Relaxed structures from a DFT study of an O vacancy near the interface of HfO2 on Si(001)

They can include metastable forms and reference structures, such as a clean host or a free molecule. Learned potentials proposed many of the starting structures, and made any amorphous part.

A periodic cell (H8Hf78O179Si208, charge +2), relaxed in HSE06:
473
Lattice="10.8885 10.8885 0 -10.8885 10.8885 0 -0.3885 -0.5417 31.6355" pbc="T T T"
O 1.309 9.319 0.187
O 1.314 20.222 0.195
O 1.227 4.035 0.34
O 1.169 14.995 0.292
Si -3.275 8.375 0.408
Si 7.597 8.353 0.364
Si 0.156 10.467 0.407
Si 5.332 10.683 0.432
Si 0.106 21.299 0.383
Si -5.557 10.69 0.452
Si 2.4 13.941 0.538
Si -0.008 5.14 0.681
Si 2.386 8.205 0.698
Si -3.429 14.061 0.727
Si 5.817 15.848 0.73
Si -4.994 15.896 0.677
Si -0.023 16.053 0.656
Si 2.381 19.09 0.713
Si 7.421 14.051 0.75
Si 2.181 3.01 1.134
Si 9.286 9.434 1.692
Si -1.572 9.466 1.692
Si 1.232 12.183 1.681
Si -4.349 12.212 1.83
Si 6.51 12.202 1.842
Si 1.082 1.147 1.882
Si -1.609 4.003 1.934
Si 4.055 4.092 1.896
Si -4.208 6.777 1.907
Si 6.7 6.784 1.935
Si -6.978 9.478 1.907
Si 3.907 9.487 1.896
Si -1.589 14.907 1.94
Si 3.961 14.973 1.927
Si 1.141 6.72 1.971
Si 1.135 17.606 1.977
Si 7.985 10.843 3.11
Si -2.875 10.856 3.115
Si -0.164 13.473 3.15
Si -0.248 2.603 3.245
Si -0.277 8.129 3.2
Si 5.265 8.109 3.241
Si 2.535 10.891 3.191
Si -0.272 19.012 3.203
Si 2.568 5.395 3.263
Si -2.852 5.459 3.307
Si -5.617 8.102 3.251
Si -8.334 10.831 3.274
Si -5.65 13.513 3.291
Si 5.2 13.526 3.284
Si -2.833 16.342 3.319
Si 2.583 16.307 3.283
Si -4.228 9.504 4.527
Si 1.146 9.497 4.515
Si 6.652 9.492 4.539
Si -1.534 12.173 4.543
Si 1.186 14.884 4.534
Si 1.18 3.992 4.563
Si 3.915 6.763 4.623
Si 9.293 12.14 4.595
Si 3.863 12.188 4.637
Si -4.259 14.935 4.585
Si 6.614 14.927 4.572
Si 3.901 17.67 4.638
Si 1.131 20.354 4.567
Si -1.517 6.789 4.66
Si -7.013 12.197 4.653
Si -1.508 17.677 4.674
Si -0.144 5.391 5.943
Si 2.502 8.134 5.909
Si -2.911 8.158 5.95
Si -5.593 10.828 5.931
Si -0.196 10.827 5.926
Si 5.279 10.828 5.924
Si -2.884 13.552 5.912
Si 7.968 13.561 5.933
Si -0.13 16.265 5.937
Si 2.52 2.676 5.978
Si 5.267 5.387 5.965
Si 7.978 8.152 5.956
Si 10.684 10.82 5.951
Si 2.515 13.567 5.962
Si 5.263 16.281 5.958
Si 2.51 19.017 5.951
Si 1.15 1.309 7.3
Si -1.531 4.03 7.269
Si 3.895 4.04 7.327
Si -4.263 6.778 7.287
Si 1.196 6.757 7.313
Si 6.625 6.777 7.295
Si -6.986 9.484 7.276
Si -1.544 9.489 7.317
Si 3.901 9.47 7.263
Si 9.335 9.48 7.335
Si -4.249 12.203 7.295
Si 1.154 12.198 7.288
Si 6.617 12.196 7.305
Si -1.526 14.921 7.268
Si 3.893 14.925 7.317
Si 1.194 17.631 7.327
Si -2.882 5.415 8.611
Si -5.639 8.119 8.644
Si 5.245 8.118 8.645
Si -8.343 10.847 8.623
Si 2.543 10.84 8.612
Si -0.184 13.57 8.648
Si -2.879 16.298 8.614
Si -0.187 2.687 8.653
Si 2.55 5.407 8.694
Si -0.185 8.116 8.664
Si -2.902 10.848 8.681
Si 7.977 10.849 8.686
Si -5.615 13.557 8.663
Si 5.261 13.559 8.667
Si 2.554 16.286 8.699
Si -0.185 18.996 8.671
Si -1.537 1.339 10.016
Si 1.171 4.032 10.032
Si -4.238 4.07 9.969
Si -1.541 6.742 10.017
Si -6.96 6.765 10.037
Si 3.927 6.765 10.041
Si -9.684 9.486 9.986
Si -4.295 9.478 10.015
Si 1.205 9.487 9.985
Si 6.588 9.476 10.02
Si -7.008 12.196 10.004
Si -1.533 12.227 10.016
Si 3.874 12.189 10.002
Si 1.172 14.913 10.034
Si -4.236 14.958 9.973
Si -1.544 17.626 10.023
Si -0.138 -0.02 11.332
Si -2.879 2.744 11.342
Si -0.137 10.868 11.334
Si -2.878 13.63 11.344
Si 2.537 2.663 11.386
Si -5.588 5.386 11.373
Si -0.174 5.401 11.4
Si 5.3 5.385 11.375
Si -8.331 8.141 11.364
Si -2.948 8.077 11.35
Si 2.555 8.143 11.366
Si 7.938 8.076 11.353
Si -5.668 10.84 11.375
Si 5.217 10.841 11.378
Si 2.534 13.545 11.389
Si -0.172 16.284 11.402
Si -1.54 9.48 12.575
Si 9.347 9.482 12.575
Si -4.315 12.306 12.615
Si 6.573 12.309 12.614
Si 3.93 4.018 12.71
Si 1.236 6.759 12.717
Si 3.931 14.905 12.707
Si 1.238 17.646 12.715
Si 1.188 1.313 12.781
Si -1.53 4.053 12.786
Si -4.267 6.721 12.793
Si 6.619 6.721 12.797
Si -7.012 9.478 12.783
Si 3.875 9.478 12.786
Si 1.187 12.199 12.788
Si -1.529 14.939 12.788
Si -2.906 10.923 13.793
Si 7.983 10.927 13.791
Si -0.202 8.141 13.945
Si -0.201 19.031 13.942
Si 2.642 5.4 14.081
Si -5.671 8.076 14.129
Si 5.218 8.08 14.132
Si -5.625 13.576 14.119
Si 5.267 13.58 14.12
Si 2.644 16.287 14.079
Si -0.128 2.719 14.154
Si -2.896 5.369 14.193
Si -8.351 10.854 14.183
Si 2.538 10.852 14.19
Si -0.13 13.606 14.16
Si -2.894 16.256 14.194
Si -4.217 9.59 15.137
Si 6.674 9.596 15.137
Si -1.649 1.316 15.279
Si -1.653 12.201 15.282
Si -1.428 6.767 15.394
Si -9.774 9.416 15.412
Si 1.112 9.413 15.416
Si -1.425 17.658 15.392
Si 1.303 4.088 15.502
Si -6.933 12.191 15.549
Si 3.96 12.195 15.547
Si 1.306 14.977 15.5
Si -4.299 4.026 15.585
Si -6.966 6.71 15.614
Si 3.917 6.714 15.614
Si -4.3 14.909 15.579
Si -2.782 8.348 16.421
Si 8.116 8.358 16.417
Si -0.571 10.595 16.548
Si 10.323 10.602 16.547
Si 1.978 7.607 16.633
Si 1.986 18.501 16.627
Si 0.325 5.861 16.696
Si -5.341 10.875 16.733
Si 5.556 10.888 16.734
Si 0.333 16.756 16.689
Si -3.214 13.177 16.753
Si 7.684 13.186 16.753
Si 2.912 2.971 16.879
Si 2.913 13.857 16.876
Si 5.145 5.205 17.083
Si 5.144 16.092 17.098
O -1.721 9.49 17.19
O 9.175 9.498 17.191
O -3.912 7.658 17.318
O 6.986 7.673 17.32
O -4.26 12 17.3
O 6.642 12.008 17.3
O 4.036 4.019 17.562
O 4.035 14.903 17.564
H -2.503 2.839 17.943
H -2.516 13.721 17.943
O -0.297 0.429 18.009
H 2.177 8.032 18.035
O -5.888 9.908 17.958
O 5.01 9.926 17.962
O -0.304 11.307 18.012
H 2.189 18.926 18.03
O -0.035 5.411 18.203
O -0.025 16.313 18.199
O 2.361 2.345 18.288
O 2.346 13.217 18.268
O -5.159 5.761 18.524
O 5.742 5.766 18.503
Hf -4.904 8.001 19.026
Hf 5.983 8.034 19.011
Hf -1.674 10.239 19.298
Hf 9.223 10.254 19.301
Hf 0.995 1.404 19.446
O -3.164 8.971 19.399
O 7.721 9.002 19.402
Hf 0.989 12.299 19.439
O 3.918 7.944 19.549
O -9.208 10.313 19.531
O 1.682 10.324 19.539
O -6.971 7.912 19.576
Hf -7.204 10.011 19.697
Hf 3.689 10.043 19.706
O -0.315 2.842 19.789
O -0.319 13.743 19.774
O -2.302 17.058 19.844
O -2.309 6.147 19.854
O -2.819 11.794 19.881
O 8.089 11.806 19.907
O -6.584 11.977 19.941
Hf -0.771 15.764 19.942
Hf -0.77 4.86 19.954
O 4.328 11.99 19.952
O -4.936 13.922 20.027
O 5.976 13.918 20.068
Hf -6.973 14.09 20.146
Hf 3.937 14.091 20.195
O -0.769 8.767 20.29
O -0.776 19.66 20.299
Hf -4.057 15.878 20.411
O 2.477 4.593 20.453
Hf -4.047 4.97 20.466
O 2.488 15.483 20.478
O -5.387 9.767 20.616
O 5.499 9.775 20.624
O -2.393 14.682 20.604
O -2.374 3.784 20.668
O 6.525 7.147 20.717
O -0.392 0.393 20.776
O -4.362 7.141 20.75
O -0.41 11.288 20.77
Hf 6.248 11.84 20.791
Hf -4.663 11.851 20.751
O 4.812 5.105 21.008
O 2.081 1.998 21.059
Hf 3.326 6.667 21.09
O 2.076 12.892 21.051
O 4.82 15.971 21.059
Hf 3.339 17.526 21.13
Hf -2.488 7.858 21.167
Hf -2.501 18.754 21.16
Hf -1.685 12.928 21.343
Hf -1.661 2.024 21.391
O 0.352 5.282 21.534
O 1.511 7.673 21.543
Hf -10.035 9.595 21.469
Hf 0.852 9.606 21.461
O 0.343 16.176 21.531
O -7.949 10.091 21.623
O 2.941 10.105 21.636
O 1.518 18.55 21.568
O -3.217 9.855 21.875
O 7.65 9.895 21.884
O 7.336 12.836 22.221
O -3.573 12.862 22.173
O -6.876 13.845 22.2
O 4.015 13.809 22.231
Hf 1.692 3.835 22.268
O -6.462 7.687 22.324
O 4.434 7.692 22.298
Hf 1.659 14.716 22.27
O -1.741 6.35 22.422
O -1.742 17.258 22.414
O -3.984 4.936 22.517
O -0.241 13.728 22.548
O -3.985 15.853 22.474
O -0.186 2.835 22.57
O -5.632 11.408 22.621
Hf -5.154 9.112 22.715
Hf 5.716 9.141 22.724
O 5.241 11.394 22.654
Hf -7.671 11.779 22.702
Hf 3.196 11.794 22.729
O -0.698 8.739 22.827
O -0.691 19.635 22.846
O 3.013 5.531 22.862
O 3.025 16.356 22.926
Hf 0.162 6.783 22.97
Hf 0.166 17.667 22.985
Hf -5.895 15.506 23.129
O 7.419 7.971 23.238
Hf 5.001 15.447 23.215
O -3.455 7.952 23.257
O -9.812 10.656 23.278
O 1.052 10.667 23.267
O -1.705 11.685 23.444
O 9.263 11.674 23.421
O 2.088 2.27 23.695
Hf -2.253 9.753 23.716
Hf 8.636 9.777 23.708
O 2.023 13.172 23.67
Hf -3.029 6.007 24.03
Hf -3.033 16.915 24.011
Hf 0.244 1.51 24.098
O 0.894 5.086 24.061
Hf -4.075 12.37 24.078
Hf 0.193 12.4 24.076
Hf 6.801 12.392 24.132
O 0.859 15.949 24.064
O 1.625 7.803 24.308
O 1.634 18.639 24.339
O -4.184 10.36 24.358
O 6.709 10.377 24.401
O -5.034 14.121 24.371
O 5.882 14.11 24.412
O -5.12 5.979 24.532
O 5.776 5.992 24.524
O -7.553 10.625 24.453
O 3.297 10.699 24.508
O -5.866 8.581 24.748
O 4.981 8.632 24.729
O -0.933 6.668 24.842
O -0.95 17.539 24.838
O 3.657 4.373 24.902
Hf 2.618 6.112 24.898
Hf 2.6 16.904 24.944
O 3.668 15.18 25.072
Hf -9.202 9.609 25.225
O -2.29 4.42 25.277
Hf 1.648 9.639 25.25
O -2.386 15.315 25.28
O -5.7 12.151 25.526
O 0.228 13.77 25.545
O 0.292 2.888 25.57
O -2.043 9.621 25.721
O 8.878 9.635 25.709
O 5.196 12.207 25.661
Hf -0.313 4.841 25.771
O -10.078 11.338 25.813
O 0.714 11.329 25.789
O -2.945 12.404 25.825
O 8.014 12.423 25.805
Hf -0.38 15.71 25.776
O -3.2 17.973 25.829
O -3.207 7.04 25.856
Hf -6.08 10.241 25.871
Hf 4.766 10.287 25.903
Hf -6.471 13.904 26.023
Hf -5.183 7.244 26.098
Hf 5.72 7.31 26.055
Hf 4.442 13.922 26.341
O 3.711 6.889 26.442
O 1.471 5.753 26.532
O -7.216 6.852 26.474
Hf -1.456 7.79 26.569
O 1.42 16.562 26.558
Hf -1.439 18.684 26.563
O 0.351 8.754 26.721
O 0.373 19.647 26.715
O -7.806 9.516 26.766
O 3.039 9.522 26.786
Hf -3.003 3.295 26.935
O -4.879 4.15 26.916
Hf -3.07 14.153 26.927
O 6.237 9.204 27.049
O -4.642 9.2 27.06
O -5.077 14.816 27.088
O 2.705 2.795 27.243
Hf 8.057 10.753 27.328
O 2.569 13.583 27.32
Hf 0.541 1.825 27.375
Hf -2.872 10.748 27.357
Hf 0.506 12.733 27.355
O -1.095 14.283 27.399
O -0.996 3.385 27.454
O -0.926 6.008 27.526
O -0.962 16.902 27.521
O -1.002 0.528 27.858
O -1.054 11.403 27.871
O 4.532 11.18 27.969
O -6.354 11.253 27.959
O -4.746 6.713 28.113
O 6.168 6.725 28.075
Hf 2.445 6.773 28.09
O -3.76 12.589 28.136
O 7.176 12.574 28.089
Hf 2.389 17.554 28.114
O -1.969 8.908 28.224
O 8.972 8.937 28.207
O 1.449 11.128 28.547
O 3.791 5.314 28.577
O -9.388 11.14 28.571
O 3.728 16.157 28.642
Hf -0.063 9.743 28.689
O -3.062 15.247 28.742
Hf -0.012 20.624 28.669
O -3.019 4.332 28.766
Hf -7.717 9.928 28.778
Hf 3.118 9.967 28.818
O 4.783 13.819 28.798
Hf -4.986 4.87 28.9
Hf -4.983 15.836 28.922
Hf 2.704 3.685 29.003
Hf -0.609 4.666 29.022
O -9.214 8.474 28.978
O 1.638 8.492 28.995
Hf -0.699 15.542 29.031
O 0.785 2.977 29.123
O 1.343 5.414 29.149
O 4.302 8.353 29.138
O 0.6 13.886 29.073
Hf 2.581 14.49 29.139
O -6.497 8.423 29.229
Hf -4.515 8.451 29.185
Hf 6.3 8.476 29.163
O -3.948 10.401 29.243
O 6.95 10.402 29.197
O 1.268 16.263 29.202
Hf -5.234 12.028 29.345
Hf 5.678 12.039 29.287
O -6.36 13.753 29.501
O -3.414 7.349 30.523
O 7.449 7.362 30.467
O -0.654 10.245 30.526
O 10.249 10.26 30.512
O 4.418 10.794 30.63
O -6.511 10.838 30.681
O -5.522 4.852 30.811
O 2.786 13.311 30.751
O -5.469 15.977 30.832
O -1.008 5.061 30.912
H -3.548 13.184 30.903
H 7.275 13.18 30.912
O -1.096 15.994 30.915
H 2.651 6.994 31.177
H 2.653 17.898 31.185
O -4.838 8.996 31.617
O 6.033 8.973 31.582

A periodic cell (H8Hf78O179Si208, charge +1, net moment 1 μB), relaxed in HSE06:
473
Lattice="10.8885 10.8885 0 -10.8885 10.8885 0 -0.3885 -0.5417 31.6355" pbc="T T T"
O 1.327 9.346 0.179
O 1.32 20.226 0.185
O 1.186 4.119 0.268
O 1.177 15.007 0.295
Si -3.267 8.376 0.409
Si 7.619 8.368 0.379
Si 0.16 10.478 0.408
Si 5.337 10.683 0.436
Si 0.148 21.349 0.403
Si -5.546 10.691 0.452
Si 2.402 13.949 0.547
Si 2.317 2.983 0.599
Si -0.021 5.178 0.66
Si 2.383 8.216 0.705
Si -3.435 14.084 0.732
Si -5.026 15.903 0.717
Si 5.819 15.851 0.733
Si -0.02 16.061 0.663
Si 2.385 19.1 0.71
Si 7.427 14.06 0.752
Si -1.568 9.475 1.693
Si 9.307 9.466 1.686
Si 1.232 12.193 1.686
Si 1.176 1.262 1.754
Si 3.985 4.086 1.837
Si -4.349 12.225 1.825
Si 6.517 12.208 1.84
Si -1.597 4.02 1.925
Si -4.206 6.783 1.907
Si 6.712 6.797 1.936
Si -6.973 9.489 1.904
Si 3.913 9.491 1.901
Si -1.588 14.916 1.943
Si 3.964 14.981 1.933
Si 1.132 6.736 1.972
Si 1.136 17.621 1.977
Si -2.877 10.868 3.109
Si 7.998 10.856 3.11
Si -0.197 2.603 3.178
Si 2.584 5.404 3.233
Si -5.613 8.112 3.245
Si -0.273 8.144 3.204
Si 5.277 8.118 3.245
Si -8.342 10.883 3.213
Si 2.539 10.898 3.191
Si -5.678 13.543 3.248
Si -0.163 13.485 3.153
Si -0.272 19.032 3.199
Si -2.847 5.463 3.301
Si 5.206 13.533 3.284
Si 2.583 16.32 3.282
Si -2.827 16.357 3.32
Si 1.192 4.004 4.525
Si -4.225 9.513 4.522
Si 1.147 9.51 4.519
Si 6.659 9.509 4.535
Si -1.537 12.184 4.541
Si 1.188 14.895 4.535
Si 1.14 20.393 4.531
Si 3.906 6.773 4.605
Si -7.014 12.213 4.623
Si 3.867 12.197 4.636
Si 9.327 12.174 4.554
Si -4.272 14.946 4.561
Si 6.62 14.937 4.57
Si 3.904 17.683 4.634
Si -1.514 6.797 4.657
Si -1.501 17.692 4.672
Si -0.131 5.391 5.923
Si 5.263 5.402 5.949
Si 2.51 8.145 5.906
Si -2.909 8.166 5.945
Si -5.598 10.846 5.913
Si -0.196 10.84 5.925
Si 5.285 10.838 5.924
Si 10.688 10.841 5.93
Si -2.895 13.568 5.897
Si 7.988 13.568 5.914
Si -0.128 16.279 5.935
Si 2.509 19.046 5.928
Si 2.52 2.691 5.955
Si 7.981 8.164 5.953
Si 2.518 13.577 5.96
Si 5.265 16.292 5.953
Si 1.156 1.323 7.284
Si -1.524 4.042 7.258
Si 3.895 4.048 7.312
Si -4.262 6.788 7.283
Si 1.198 6.763 7.302
Si 6.624 6.785 7.284
Si -6.984 9.499 7.264
Si -1.543 9.497 7.314
Si 3.903 9.481 7.261
Si 9.343 9.497 7.321
Si -4.252 12.213 7.283
Si 1.155 12.209 7.286
Si 6.629 12.21 7.293
Si -1.53 14.931 7.258
Si 3.896 14.936 7.314
Si 1.2 17.652 7.313
Si -0.183 2.695 8.643
Si -2.877 5.422 8.604
Si -5.64 8.131 8.636
Si 5.247 8.125 8.639
Si -8.343 10.859 8.613
Si 2.544 10.85 8.609
Si -0.188 13.581 8.641
Si -2.881 16.308 8.607
Si 2.552 5.414 8.685
Si -0.182 8.121 8.656
Si -2.905 10.858 8.672
Si 7.982 10.858 8.678
Si -5.617 13.567 8.653
Si 5.268 13.568 8.659
Si 2.555 16.301 8.689
Si -0.183 19.01 8.662
Si -1.533 1.348 10.009
Si 1.173 4.039 10.025
Si -4.234 4.078 9.964
Si -1.539 6.748 10.011
Si -6.958 6.775 10.032
Si 3.927 6.771 10.034
Si -9.681 9.496 9.979
Si -4.295 9.486 10.009
Si 1.206 9.493 9.979
Si 6.592 9.484 10.012
Si -7.007 12.204 9.997
Si -1.534 12.235 10.009
Si 3.878 12.198 9.996
Si 1.171 14.925 10.024
Si -4.237 14.965 9.967
Si -1.542 17.636 10.014
Si -0.137 -0.013 11.328
Si -2.877 2.749 11.338
Si -2.948 8.084 11.345
Si 7.939 8.084 11.348
Si -0.138 10.873 11.329
Si -2.879 13.635 11.339
Si 2.537 2.669 11.381
Si -5.587 5.393 11.367
Si -0.172 5.406 11.396
Si 5.299 5.391 11.371
Si -8.332 8.149 11.359
Si 2.556 8.147 11.361
Si -5.669 10.847 11.37
Si 5.219 10.847 11.372
Si 2.534 13.554 11.381
Si -0.173 16.293 11.396
Si -1.54 9.485 12.572
Si 9.348 9.487 12.572
Si -4.315 12.31 12.613
Si 6.576 12.313 12.611
Si 3.93 4.023 12.707
Si 1.237 6.763 12.714
Si 3.931 14.911 12.702
Si 1.237 17.652 12.711
Si 1.189 1.318 12.778
Si -1.529 4.057 12.783
Si -4.267 6.726 12.79
Si 6.62 6.726 12.793
Si -7.012 9.483 12.779
Si 3.876 9.482 12.78
Si 1.188 12.205 12.781
Si -1.529 14.944 12.783
Si -2.907 10.926 13.793
Si 7.983 10.93 13.792
Si -0.203 8.144 13.943
Si -0.202 19.034 13.941
Si 2.642 5.403 14.081
Si -5.672 8.08 14.126
Si 5.217 8.082 14.129
Si -5.626 13.579 14.118
Si 5.266 13.582 14.115
Si 2.642 16.291 14.076
Si -0.129 2.722 14.154
Si -2.896 5.372 14.191
Si -8.352 10.857 14.182
Si 2.537 10.856 14.184
Si -0.131 13.609 14.155
Si -2.895 16.26 14.191
Si -4.218 9.592 15.137
Si 6.673 9.597 15.137
Si -1.649 1.318 15.28
Si -1.652 12.203 15.282
Si -1.427 6.769 15.394
Si -9.776 9.418 15.412
Si 1.111 9.416 15.414
Si -1.426 17.66 15.393
Si 1.302 4.09 15.502
Si -6.933 12.192 15.549
Si 3.96 12.195 15.544
Si 1.304 14.979 15.498
Si -4.301 4.027 15.582
Si -6.968 6.712 15.612
Si 3.918 6.716 15.614
Si -4.3 14.912 15.579
Si -2.783 8.348 16.421
Si 8.113 8.356 16.419
Si 10.321 10.601 16.549
Si 1.978 7.609 16.631
Si -0.572 10.596 16.55
Si 1.984 18.501 16.628
Si 0.325 5.862 16.7
Si -5.342 10.875 16.735
Si 5.553 10.886 16.735
Si 0.331 16.754 16.694
Si -3.215 13.178 16.753
Si 7.681 13.186 16.753
Si 2.91 2.969 16.88
Si 2.91 13.854 16.874
Si 5.144 5.204 17.087
Si 5.141 16.09 17.096
O -1.723 9.49 17.191
O 9.172 9.496 17.194
O -3.912 7.657 17.32
O 6.985 7.672 17.325
O -4.26 12.001 17.299
O 6.638 12.008 17.299
O 4.034 4.019 17.559
O 4.032 14.902 17.557
H -2.51 2.839 17.945
H -2.518 13.72 17.944
O -0.297 0.424 18.013
H 2.179 8.037 18.033
O -5.888 9.907 17.959
O 5.008 9.923 17.962
O -0.304 11.303 18.015
H 2.191 18.928 18.03
O -0.034 5.411 18.208
O -0.03 16.308 18.203
O 2.356 2.339 18.285
O 2.342 13.209 18.262
O -5.162 5.758 18.523
O 5.739 5.761 18.508
Hf -4.904 7.994 19.029
Hf 5.983 8.023 19.022
Hf -1.672 10.233 19.303
Hf 9.226 10.244 19.306
O -3.164 8.965 19.404
O 7.723 8.991 19.412
Hf 0.992 12.293 19.444
Hf 0.998 1.398 19.451
O -9.208 10.306 19.535
O 1.683 10.316 19.542
O -6.971 7.905 19.58
O 3.917 7.931 19.558
Hf -7.203 10.005 19.702
Hf 3.689 10.032 19.709
O -0.314 2.835 19.792
O -0.319 13.734 19.779
O -2.306 6.138 19.86
O -2.817 11.786 19.889
O 8.09 11.794 19.91
O -6.579 11.969 19.945
Hf -0.771 15.754 19.949
O -2.303 17.047 19.854
Hf -0.767 4.852 19.961
O 4.333 11.979 19.956
O -4.933 13.913 20.042
O 5.98 13.91 20.073
Hf -6.97 14.081 20.169
Hf 3.943 14.08 20.21
O -0.772 8.759 20.299
O -0.777 19.651 20.308
Hf -4.056 15.865 20.43
O 2.477 4.585 20.467
Hf -4.045 4.96 20.473
O 2.491 15.474 20.485
O -5.388 9.757 20.621
O 5.499 9.759 20.627
O -2.39 14.672 20.623
O -2.37 3.776 20.675
O -4.362 7.13 20.748
O 6.525 7.134 20.726
O -0.391 0.385 20.779
O -0.407 11.279 20.772
Hf -4.66 11.835 20.764
Hf 6.251 11.819 20.799
O 4.812 5.092 21.023
O 2.082 1.99 21.064
Hf 3.327 6.654 21.104
O 2.081 12.885 21.054
O 4.823 15.962 21.065
Hf 3.341 17.519 21.138
Hf -2.493 7.852 21.174
Hf -2.503 18.746 21.17
Hf -1.66 2.014 21.398
Hf -1.682 12.914 21.359
O 0.35 5.273 21.544
Hf -10.034 9.588 21.476
Hf 0.854 9.597 21.468
O 0.343 16.17 21.535
O 1.512 7.663 21.553
O -7.948 10.081 21.626
O 2.945 10.092 21.636
O 1.519 18.543 21.575
O -3.225 9.853 21.881
O 7.64 9.89 21.897
O -3.572 12.846 22.188
O 7.337 12.823 22.226
O -6.878 13.832 22.216
O 4.023 13.797 22.24
Hf 1.688 3.826 22.283
O -6.46 7.68 22.33
O 4.434 7.681 22.308
Hf 1.661 14.71 22.276
O -1.74 6.349 22.428
O -1.744 17.25 22.423
O -3.982 4.931 22.52
O -3.988 15.841 22.489
O -0.19 2.825 22.578
O -5.638 11.395 22.628
O -0.234 13.722 22.552
Hf -5.158 9.109 22.731
Hf 5.711 9.129 22.744
O 5.242 11.38 22.658
Hf -7.679 11.764 22.718
Hf 3.196 11.778 22.738
O -0.693 8.737 22.84
O 3.016 5.517 22.882
O 3.029 16.346 22.933
O -0.693 19.63 22.855
Hf 0.163 6.774 22.983
Hf 0.165 17.66 22.994
O 7.418 7.963 23.247
Hf 5.006 15.438 23.225
Hf -5.897 15.492 23.156
O -3.456 7.948 23.259
O -9.807 10.654 23.277
O 1.068 10.664 23.265
O -1.681 11.67 23.43
O 9.263 11.659 23.426
O 2.081 2.26 23.7
Hf -2.253 9.752 23.721
Hf 8.632 9.765 23.72
O 2.03 13.165 23.674
Hf -3.028 6.001 24.038
Hf -3.036 16.907 24.025
Hf 0.24 1.498 24.11
O 0.891 5.074 24.071
Hf -4.095 12.37 24.094
Hf 0.201 12.391 24.081
Hf 6.795 12.382 24.138
O 0.86 15.941 24.067
O 1.629 7.787 24.319
O 1.635 18.629 24.343
O -4.187 10.357 24.369
O 6.697 10.363 24.418
O -5.045 14.112 24.389
O 5.897 14.106 24.413
O -5.12 5.975 24.537
O 5.773 5.978 24.539
O -7.554 10.612 24.463
O 3.309 10.676 24.506
O 4.981 8.602 24.748
O -0.934 6.656 24.849
O -5.868 8.577 24.757
O -0.951 17.532 24.844
O 3.641 4.345 24.934
Hf 2.615 6.094 24.922
Hf 2.602 16.894 24.952
O 3.672 15.168 25.084
Hf -9.203 9.595 25.244
O -2.295 4.411 25.275
Hf 1.655 9.624 25.26
O -2.381 15.306 25.277
O -5.72 12.151 25.545
O 0.234 13.762 25.548
O 0.307 2.879 25.58
O -2.043 9.61 25.721
O 8.873 9.622 25.718
O 5.184 12.201 25.659
Hf -0.321 4.825 25.787
O -10.085 11.323 25.816
O 0.727 11.321 25.79
O -2.941 12.401 25.811
O 8.009 12.41 25.805
Hf -0.38 15.699 25.782
O -3.202 17.957 25.845
O -3.208 7.035 25.86
Hf -6.084 10.236 25.889
Hf 4.779 10.269 25.908
Hf -5.183 7.238 26.107
Hf 5.717 7.281 26.091
Hf -6.493 13.896 26.083
Hf 4.434 13.908 26.362
O 1.459 5.739 26.549
O -7.218 6.847 26.48
O 3.707 6.853 26.474
Hf -1.452 7.779 26.575
O 1.418 16.556 26.561
Hf -1.438 18.674 26.575
O 0.347 8.752 26.716
O 0.376 19.628 26.719
O -7.807 9.514 26.78
O 3.047 9.505 26.785
Hf -3.012 3.282 26.934
O -4.885 4.144 26.917
Hf -3.074 14.149 26.928
O -4.643 9.189 27.065
O 6.23 9.175 27.063
O -5.064 14.83 27.067
O 2.696 2.77 27.327
Hf 8.061 10.741 27.345
O 2.56 13.574 27.329
Hf 0.545 1.823 27.389
O -1.011 3.383 27.441
Hf -2.866 10.735 27.356
Hf 0.506 12.723 27.361
O -1.095 14.274 27.395
O -0.932 5.998 27.538
O -0.967 16.889 27.526
O -1.003 0.518 27.865
O -1.048 11.389 27.868
O -6.348 11.242 27.973
O 4.531 11.165 27.968
O -4.746 6.705 28.119
Hf 2.439 6.723 28.122
O 6.147 6.692 28.106
O -3.749 12.569 28.119
O 7.173 12.561 28.09
Hf 2.384 17.549 28.123
O -1.962 8.897 28.226
O 8.975 8.928 28.216
O 3.765 5.267 28.633
O -9.389 11.131 28.575
O 1.453 11.112 28.551
O 3.722 16.148 28.645
Hf -0.059 9.731 28.697
Hf -0.013 20.619 28.694
O -3.028 4.314 28.769
Hf -7.715 9.929 28.801
Hf 3.121 9.942 28.818
O 4.778 13.807 28.79
O -3.062 15.22 28.754
Hf -4.992 4.86 28.903
Hf -0.635 4.652 29.041
O -9.212 8.468 28.985
O 1.634 8.468 28.988
Hf -0.717 15.528 29.037
Hf -5.007 15.776 28.96
O 0.734 2.962 29.125
Hf 2.681 3.637 29.123
O 0.59 13.873 29.081
Hf 2.569 14.486 29.148
O 1.331 5.374 29.18
O 4.3 8.34 29.163
O -6.499 8.414 29.232
Hf -4.516 8.445 29.194
Hf 6.3 8.449 29.183
O -3.927 10.39 29.239
O 6.944 10.387 29.197
O 1.26 16.253 29.2
Hf 5.674 12.023 29.291
Hf -5.212 12.02 29.35
O -6.241 13.791 29.433
O -3.41 7.346 30.524
O 7.478 7.376 30.482
O -0.658 10.25 30.526
O 10.254 10.261 30.519
O 4.419 10.792 30.631
O -6.497 10.831 30.673
O -5.528 4.847 30.811
O 2.787 13.312 30.758
O -1.06 5.124 30.907
H -3.543 13.203 30.909
H 7.261 13.187 30.91
O -5.463 15.987 30.862
O -1.095 15.994 30.919
H 2.651 7.004 31.186
H 2.656 17.896 31.188
O -4.828 8.997 31.609
O 6.038 8.973 31.583
